Relaxed surfaces of ZnLi4Ga2 (R-3m)

Miller indices refer to the conventional cell with roughly a = 4.3 Å, c = 37.9 Å. A slab's termination, or an adsorbate's site, needn't be the most stable one. Unless it was free, the lattice is the bulk crystal's, which may come from another functional.

A (0001) slab (4 Ga, 8 Li and 2 Zn atoms), relaxed in r2SCAN:
14
Lattice="4.3193 0 0 -2.1596 3.7406 0 0 0 25.8551" pbc="T T F"
Li 0 0 6.966
Zn 2.16 1.247 8.172
Ga 0 2.494 8.462
Li 0 0 9.604
Li 2.16 1.247 10.764
Li 0 2.494 11.536
Ga 0 0 12.456
Ga 2.16 1.247 13.399
Li 0 2.494 14.319
Li 0 0 15.091
Li 2.16 1.247 16.251
Ga 0 2.494 17.393
Zn 0 0 17.683
Li 2.16 1.247 18.889

A (01-15) slab (16 Ga, 32 Li and 8 Zn atoms), relaxed in r2SCAN with the first 20 atoms held:
56
Lattice="4.3193 0 0 2.1596 14.1844 0 0 0 27.2471" pbc="T T F"
Li 2.16 8.174 11.279
Zn 2.16 3.053 11.55
Ga 4.319 12.06 11.792
Ga 4.319 6.829 12.009
Ga 4.319 1.811 12.33
Ga 2.16 10.764 12.546
Zn 2.16 5.587 12.789
Li 2.16 0.466 13.06
Li 4.319 9.371 13.253
Li 4.319 4.197 13.497
Li 2.16 13.224 13.75
Li 2.16 7.956 13.949
Li 2.16 2.799 14.201
Li 4.319 11.809 14.446
Li 4.319 6.53 14.639
Zn 4.319 1.409 14.909
Ga 2.16 10.416 15.152
Ga 2.16 5.185 15.369
Ga 2.16 0.167 15.69
Ga 4.319 9.12 15.906
Li 4.32 2.445 7.155
Li 4.321 8.814 7.266
Li 2.16 0.552 7.521
Li 2.16 6.114 7.535
Li 2.162 11.217 7.475
Zn 4.32 4.731 8.523
Ga 2.16 13.772 8.493
Ga 2.159 3.422 8.726
Ga 2.161 8.55 8.705
Ga 4.32 12.5 9.155
Zn 4.32 7.17 9.35
Li 4.319 2.115 9.717
Li 2.16 11.149 9.995
Li 2.16 5.782 10.162
Li 4.32 9.663 10.248
Li 2.159 0.723 10.319
Li 4.319 4.415 11.021
Li 2.159 13.506 11.14
Zn 4.32 3.897 16.131
Li 2.16 12.974 16.279
Li 2.16 7.759 16.56
Li 2.159 2.621 16.712
Li 4.319 11.593 17.13
Li 4.32 6.228 17.283
Li 4.318 1.1 17.497
Li 2.16 10.104 18.034
Li 2.159 4.915 18.299
Ga 4.319 8.641 18.521
Zn 4.319 13.955 18.508
Ga 4.319 3.484 18.733
Ga 2.158 12.693 18.858
Zn 2.159 2.293 19.202
Ga 2.159 7.512 19.191
Li 4.319 11.288 19.884
Li 4.319 0.898 20.135
Li 4.319 6.07 20.101

A (0 1 -1 14) slab (20 Ga, 40 Li and 10 Zn atoms), relaxed in r2SCAN:
70
Lattice="4.3193 0 0 0 21.6113 0 0 0 23.0664" pbc="T T F"
Li 0 15.691 5.333
Ga 2.16 15.308 6.89
Li 2.16 2.734 6.999
Li 0 10.511 7.095
Li 2.16 12.509 7.103
Li 2.16 18.053 7.07
Li 0 20.167 7.068
Ga 0 1.386 7.202
Li 0 4.469 7.21
Li 2.16 6.267 7.156
Ga 0 7.729 7.183
Ga 2.16 0.059 7.332
Zn 2.16 8.967 7.318
Zn 0 14.006 7.403
Li 0 16.362 8.132
Ga 0 12.225 9.146
Zn 0 6.137 9.198
Zn 2.16 10.77 9.186
Li 2.16 14.123 9.242
Ga 2.16 4.656 9.329
Ga 2.16 19.95 9.252
Li 0 3.101 9.386
Li 0 9.214 9.408
Ga 0 18.631 9.415
Li 0 21.508 9.435
Li 2.16 1.549 9.534
Li 2.16 7.562 9.509
Li 2.16 16.962 9.537
Li 0 14.095 11.209
Li 2.16 12.38 11.308
Ga 0 16.902 11.268
Li 0 4.746 11.395
Li 0 10.842 11.373
Zn 2.16 3.169 11.517
Zn 0 7.741 11.55
Ga 2.16 9.289 11.463
Ga 0 1.621 11.604
Li 2.16 0.068 11.694
Li 2.16 6.164 11.671
Ga 2.16 15.619 11.799
Li 0 20.141 11.758
Li 2.16 18.426 11.857
Li 0 9.36 13.533
Li 0 15.559 13.529
Li 0 3.348 13.557
Li 2.16 11.013 13.631
Li 2.16 1.696 13.659
Ga 0 6.254 13.737
Li 2.16 7.809 13.681
Ga 2.16 13.89 13.651
Ga 0 12.571 13.814
Li 0 18.398 13.825
Zn 0 0.14 13.88
Zn 2.16 4.772 13.868
Ga 2.16 20.296 13.92
Li 2.16 16.159 14.935
Zn 0 1.943 15.748
Ga 0 10.85 15.735
Zn 2.16 18.515 15.664
Ga 2.16 3.18 15.884
Li 0 4.643 15.911
Li 2.16 6.441 15.856
Ga 2.16 9.524 15.864
Li 2.16 0.399 15.971
Li 2.16 12.354 15.998
Li 0 14.468 15.996
Li 0 20.012 15.963
Li 0 8.176 16.067
Ga 0 17.213 16.176
Li 2.16 16.83 17.733

A (0 1 -1 11) slab (20 Ga, 40 Li and 10 Zn atoms), relaxed in r2SCAN with the first 26 atoms held:
70
Lattice="4.3193 0 0 2.1596 18.7202 0 0 0 26.6335" pbc="T T F"
Li 4.319 12.083 11.049
Li 2.16 10.513 11.191
Li 4.319 8.934 11.323
Ga 2.16 7.416 11.522
Zn 4.319 5.977 11.804
Li 2.16 4.426 11.966
Li 4.319 2.868 12.122
Zn 2.16 1.317 12.283
Ga 2.16 18.598 12.566
Li 4.319 17.08 12.764
Li 2.16 15.501 12.896
Li 4.319 13.931 13.038
Ga 2.16 12.377 13.197
Ga 4.319 10.897 13.436
Li 2.16 9.343 13.595
Li 4.319 7.773 13.737
Li 2.16 6.193 13.869
Ga 4.319 4.676 14.068
Zn 2.16 3.236 14.35
Li 4.319 1.685 14.512
Li 2.16 0.128 14.667
Zn 2.16 17.296 14.829
Ga 4.319 15.857 15.112
Li 2.16 14.339 15.31
Li 4.319 12.76 15.442
Li 2.16 11.19 15.584
Li 4.323 8.414 7.106
Li 2.163 3.991 7.504
Ga 4.323 5.484 7.467
Zn 2.163 6.713 7.518
Li 2.164 0.423 7.692
Li 4.324 2.153 7.888
Li 2.163 11.252 8.216
Ga 2.163 17.861 8.173
Li 2.163 15.059 8.371
Ga 4.323 16.547 8.458
Li 4.322 13.107 8.768
Ga 4.323 10.186 9.095
Zn 2.162 8.74 9.166
Li 4.321 7.19 9.487
Zn 4.321 4.082 9.679
Li 2.162 5.536 9.736
Ga 2.161 2.596 9.885
Li 4.32 1.089 10.224
Li 4.32 18.322 10.397
Ga 4.321 15.077 10.601
Li 2.162 16.646 10.551
Ga 2.161 13.613 10.793
Ga 4.318 9.66 15.841
Ga 2.158 8.196 16.033
Li 4.317 6.628 16.083
Li 2.159 4.951 16.236
Li 4.319 3.464 16.409
Ga 2.159 1.957 16.749
Li 4.317 17.737 16.898
Zn 4.318 0.471 16.954
Li 2.158 16.084 17.146
Ga 2.156 13.087 17.539
Zn 4.316 14.533 17.467
Li 2.157 10.166 17.866
Ga 2.156 6.727 18.176
Li 4.316 8.214 18.263
Li 4.316 12.022 18.417
Ga 4.316 5.413 18.461
Li 4.315 2.401 18.745
Li 2.156 4.131 18.942
Li 2.156 0.563 19.129
Zn 4.316 16.56 19.116
Ga 2.155 17.789 19.166
Li 2.156 14.86 19.528
